Relaxed surfaces of Gd2Mn2Ni5Cu3 (P2/m)

Miller indices refer to the conventional cell with roughly a = 5.0 Å, b = 4.0 Å, c = 8.6 Å, beta = 90.2°. A slab's termination, or an adsorbate's site, needn't be the most stable one. Unless it was free, the lattice is the bulk crystal's, which may come from another functional.

A (101) slab (9 Cu, 6 Gd, 6 Mn and 15 Ni atoms, net moment 16.6 μB), relaxed in r2SCAN with the first 12 atoms held:
36
Lattice="4.0033 0 0 0 9.9427 0 0 0 27.0281" pbc="T T F"
Gd 0 1.22 12.053
Cu 2.002 3.729 12.057
Gd 0 6.239 12.061
Cu 2.002 8.701 12.057
Ni 0 3.733 13.502
Ni 0 8.743 13.544
Ni 2.002 0 14.238
Mn 2.002 2.45 14.217
Cu 2.002 4.971 14.238
Mn 2.002 7.493 14.26
Ni 0 1.2 14.933
Ni 0 6.209 14.975
Cu 2.002 1.261 7.736
Gd 0 3.723 7.831
Cu 2.002 6.203 7.758
Gd 0 8.628 7.844
Ni 0 1.221 9.125
Ni 0 6.225 9.173
Ni 2.002 7.485 9.845
Mn 2.002 9.911 9.841
Cu 2.002 2.493 9.873
Mn 2.002 5.003 9.885
Ni 0 3.739 10.573
Ni 0 8.668 10.571
Cu 2.002 1.193 16.412
Gd 0 3.757 16.423
Cu 2.002 6.197 16.447
Gd 0 8.753 16.415
Ni 0 6.263 17.948
Ni 0 1.282 17.953
Ni 2.002 2.616 18.334
Cu 2.002 7.557 18.489
Mn 2.002 5.032 18.793
Mn 2.002 0.177 18.867
Ni 0 8.666 18.999
Ni 0 3.511 19.086

A (10-1) slab (9 Cu, 6 Gd, 6 Mn and 15 Ni atoms, net moment 16.7 μB), relaxed in r2SCAN with the first 12 atoms held:
36
Lattice="4.0033 0 0 0 10.0444 0 0 0 26.9724" pbc="T T F"
Cu 2.002 2.462 12.032
Ni 2.002 7.485 12.032
Gd 0 9.987 12.009
Gd 0 4.982 12.054
Ni 0 7.476 13.418
Ni 0 2.435 13.472
Mn 2.002 8.716 14.149
Cu 2.002 1.182 14.191
Mn 2.002 3.693 14.232
Cu 2.002 6.205 14.191
Ni 0 9.974 14.91
Ni 0 4.934 14.964
Cu 2.002 5.013 7.741
Ni 2.002 0.098 7.821
Gd 0 2.456 7.783
Gd 0 7.598 7.854
Ni 0 5.014 9.115
Ni 0 10.031 9.12
Cu 2.002 3.74 9.849
Mn 2.002 1.245 9.851
Mn 2.002 6.263 9.879
Cu 2.002 8.76 9.879
Ni 0 2.491 10.545
Ni 0 7.492 10.614
Gd 0 2.37 16.344
Gd 0 7.394 16.328
Ni 2.002 4.969 16.351
Cu 2.002 9.982 16.373
Ni 0 4.872 17.76
Ni 0 9.924 17.889
Cu 2.002 3.576 18.329
Cu 2.002 8.617 18.383
Mn 2.002 6.082 18.636
Mn 2.002 1.062 18.778
Ni 0 2.513 18.937
Ni 0 7.529 18.912

A (001) slab (6 Cu, 4 Gd, 4 Mn and 10 Ni atoms, net moment 10.8 μB), relaxed in r2SCAN with the first 10 atoms held:
24
Lattice="4.0033 0 0 0 5.0204 0 0 0 31.1935" pbc="T T F"
Ni 0 1.197 12.022
Ni 2.002 0 12.722
Cu 2.002 2.51 12.722
Ni 0 3.823 13.421
Gd 0 1.296 14.863
Mn 2.002 3.827 14.861
Ni 0 3.814 16.331
Cu 2.002 0.051 17.042
Cu 2.002 2.561 17.042
Ni 0 1.308 17.753
Ni 0 3.708 8.057
Cu 2.002 2.481 8.421
Cu 2.002 4.938 8.413
Ni 0 1.199 8.932
Mn 2.002 1.187 10.551
Gd 0 3.719 10.623
Mn 2.002 1.298 19.222
Gd 0 3.829 19.202
Ni 0 1.31 20.657
Ni 2.002 0.12 21.393
Cu 2.002 2.638 21.36
Ni 0 3.93 22.12
Gd 0 1.418 23.346
Mn 2.002 3.946 23.558

A (100) slab (9 Cu, 6 Gd, 6 Mn and 15 Ni atoms, net moment 17 μB), relaxed in r2SCAN with the first 12 atoms held:
36
Lattice="4.0033 0 0 0 8.6412 0 0 0 29.2007" pbc="T T F"
Gd 0 2.098 12.71
Ni 0 4.988 12.732
Mn 2.002 6.457 12.762
Ni 0 7.897 12.775
Cu 2.002 4.262 13.981
Ni 2.002 8.582 13.981
Ni 0 0.626 15.186
Mn 2.002 2.067 15.199
Ni 0 3.536 15.23
Gd 0 6.426 15.251
Cu 2.002 4.232 16.491
Cu 2.002 8.553 16.491
Mn 2.002 6.544 7.524
Gd 0 2.069 7.842
Ni 0 5.166 7.978
Ni 0 7.867 8.029
Ni 2.002 0.041 8.918
Cu 2.002 4.279 8.875
Ni 0 3.56 10.129
Ni 0 0.713 10.173
Mn 2.002 2.129 10.183
Gd 0 6.468 10.261
Cu 2.002 4.286 11.458
Cu 2.002 8.613 11.47
Gd 0 2.043 17.737
Ni 0 4.943 17.772
Mn 2.002 6.395 17.751
Ni 0 7.827 17.795
Cu 2.002 4.181 18.987
Ni 2.002 8.519 18.989
Ni 0 0.538 20.14
Ni 0 3.475 20.211
Gd 0 6.349 20.212
Mn 2.002 2.011 20.381
Cu 2.002 4.349 21.388
Cu 2.002 8.32 21.351

A (102) slab (12 Cu, 8 Gd, 8 Mn and 20 Ni atoms, net moment 22 μB), relaxed in r2SCAN with the first 16 atoms held:
48
Lattice="4.0033 0 0 0 13.1702 0 0 0 28.559" pbc="T T F"
Ni 0 9.892 12.088
Mn 2.002 6.093 12.618
Gd 0 12.743 12.622
Ni 0 2.426 13.192
Ni 2.002 3.789 13.45
Cu 2.002 10.374 13.45
Ni 0 5.151 13.708
Mn 2.002 1.484 14.282
Gd 0 8.005 14.277
Ni 0 10.856 14.812
Cu 2.002 5.683 15.097
Cu 2.002 12.268 15.097
Ni 0 0.51 15.382
Gd 0 3.362 15.916
Mn 2.002 9.882 15.912
Ni 0 6.215 16.486
Gd 0 0.413 7.941
Ni 0 3.369 8.405
Cu 2.002 4.732 8.634
Cu 2.002 11.295 8.577
Ni 0 5.946 9.024
Mn 2.002 2.332 9.287
Gd 0 8.908 9.407
Ni 0 11.763 9.919
Ni 2.002 0.016 10.131
Cu 2.002 6.649 10.115
Ni 0 1.374 10.417
Gd 0 4.204 11.021
Mn 2.002 10.839 10.978
Ni 0 7.09 11.489
Cu 2.002 1.889 11.801
Cu 2.002 8.482 11.808
Ni 2.002 7.568 16.708
Cu 2.002 1.008 16.786
Ni 0 8.931 17.014
Gd 0 11.869 17.522
Mn 2.002 5.294 17.573
Ni 0 1.531 18.182
Cu 2.002 2.919 18.337
Cu 2.002 9.351 18.386
Ni 0 4.269 18.641
Gd 0 7.147 19.158
Mn 2.002 0.618 19.39
Ni 0 9.979 19.696
Ni 2.002 11.365 19.7
Cu 2.002 4.833 19.937
Ni 0 12.444 20.151
Mn 2.002 9.294 20.962
